Relaxed surfaces of NiPtGe3 (P-3m1)

Miller indices refer to the conventional cell with roughly a = 3.9 Å, c = 12.2 Å. A slab's termination, or an adsorbate's site, needn't be the most stable one. Unless it was free, the lattice is the bulk crystal's, which may come from another functional.

A (0001) slab (6 Ge, 2 Ni and 2 Pt atoms), relaxed in RPBE:
10
Lattice="4.0171 0 0 -2.0085 3.4789 0 0 0 24.7589" pbc="T T F"
Ge 0 2.319 7.215
Pt 2.009 1.16 8.095
Ge 0 0 9.619
Ni 2.009 1.16 10.724
Ge 0 2.319 11.579
Ge 2.009 1.16 13.18
Ni 0 2.319 14.035
Ge 0 0 15.14
Pt 0 2.319 16.663
Ge 2.009 1.16 17.544

A (0001) slab with H added as an adsorbate (18 Ge, 1 H, 6 Ni and 6 Pt atoms), relaxed in RPBE with the first 21 atoms held:
31
Lattice="0 6.9578 0 -6.0256 3.4789 0 0 0 24.7589" pbc="T T F"
Ge -4.017 2.319 5.965
Ge 0 2.319 5.965
Ge -2.009 5.798 5.965
Pt -2.009 1.16 6.845
Pt -4.017 4.639 6.845
Pt 0 4.639 6.845
Ge 0 0 8.369
Ge -2.009 3.479 8.369
Ge -4.017 6.958 8.369
Ni -2.009 1.16 9.474
Ni -4.017 4.639 9.474
Ni 0 4.639 9.474
Ge -4.017 2.319 10.329
Ge 0 2.319 10.329
Ge -2.009 5.798 10.329
Ge -2.009 1.16 11.93
Ge -4.017 4.639 11.93
Ge 0 4.639 11.93
Ni -4.017 2.319 12.785
Ni 0 2.319 12.785
Ni -2.009 5.798 12.785
Ge -1.995 3.471 13.932
Ge -0.014 6.95 13.932
Ge -4.017 6.974 13.932
Pt -4.017 2.433 15.425
Pt -5.927 5.741 15.425
Pt -2.107 5.741 15.425
Ge -2.009 1.16 16.21
Ge 0 4.639 16.21
Ge -4.017 4.639 16.652
H -4.017 4.639 18.223

A (0001) slab with H added as an adsorbate (18 Ge, 1 H, 6 Ni and 6 Pt atoms), relaxed in RPBE with the first 21 atoms held:
31
Lattice="0 6.9578 0 -6.0256 3.4789 0 0 0 24.7589" pbc="T T F"
Ge -4.017 2.319 5.965
Ge 0 2.319 5.965
Ge -2.009 5.798 5.965
Pt -2.009 1.16 6.845
Pt -4.017 4.639 6.845
Pt 0 4.639 6.845
Ge 0 0 8.369
Ge -2.009 3.479 8.369
Ge -4.017 6.958 8.369
Ni -2.009 1.16 9.474
Ni -4.017 4.639 9.474
Ni 0 4.639 9.474
Ge -4.017 2.319 10.329
Ge 0 2.319 10.329
Ge -2.009 5.798 10.329
Ge -2.009 1.16 11.93
Ge -4.017 4.639 11.93
Ge 0 4.639 11.93
Ni -4.017 2.319 12.785
Ni 0 2.319 12.785
Ni -2.009 5.798 12.785
Ge 0 0.03 13.889
Ge -1.978 3.46 13.891
Ge -4.048 6.939 13.891
Pt -2.008 5.793 15.371
Pt -4.018 9.272 15.371
Pt 0 2.316 15.529
Ge -3.908 4.571 16.413
Ge 0 4.761 16.42
Ge -2.118 8.05 16.413
H 0 2.31 17.132

A (0001) slab (18 Ge, 6 Ni and 6 Pt atoms), relaxed in RPBE with the first 21 atoms held:
30
Lattice="0 6.9578 0 -6.0256 3.4789 0 0 0 24.7589" pbc="T T F"
Ge -4.017 2.319 5.965
Ge 0 2.319 5.965
Ge -2.009 5.798 5.965
Pt -2.009 1.16 6.845
Pt -4.017 4.639 6.845
Pt 0 4.639 6.845
Ge 0 0 8.369
Ge -2.009 3.479 8.369
Ge -4.017 6.958 8.369
Ni -2.009 1.16 9.474
Ni -4.017 4.639 9.474
Ni 0 4.639 9.474
Ge -4.017 2.319 10.329
Ge 0 2.319 10.329
Ge -2.009 5.798 10.329
Ge -2.009 1.16 11.93
Ge -4.017 4.639 11.93
Ge 0 4.639 11.93
Ni -4.017 2.319 12.785
Ni 0 2.319 12.785
Ni -2.009 5.798 12.785
Ge -2.008 3.478 13.9
Ge -4.017 6.959 13.9
Ge -0.001 6.957 13.9
Pt -4.017 2.32 15.418
Pt 0 2.319 15.418
Pt -2.009 5.798 15.418
Ge -2.009 1.16 16.328
Ge -4.017 4.639 16.324
Ge 0 4.639 16.328
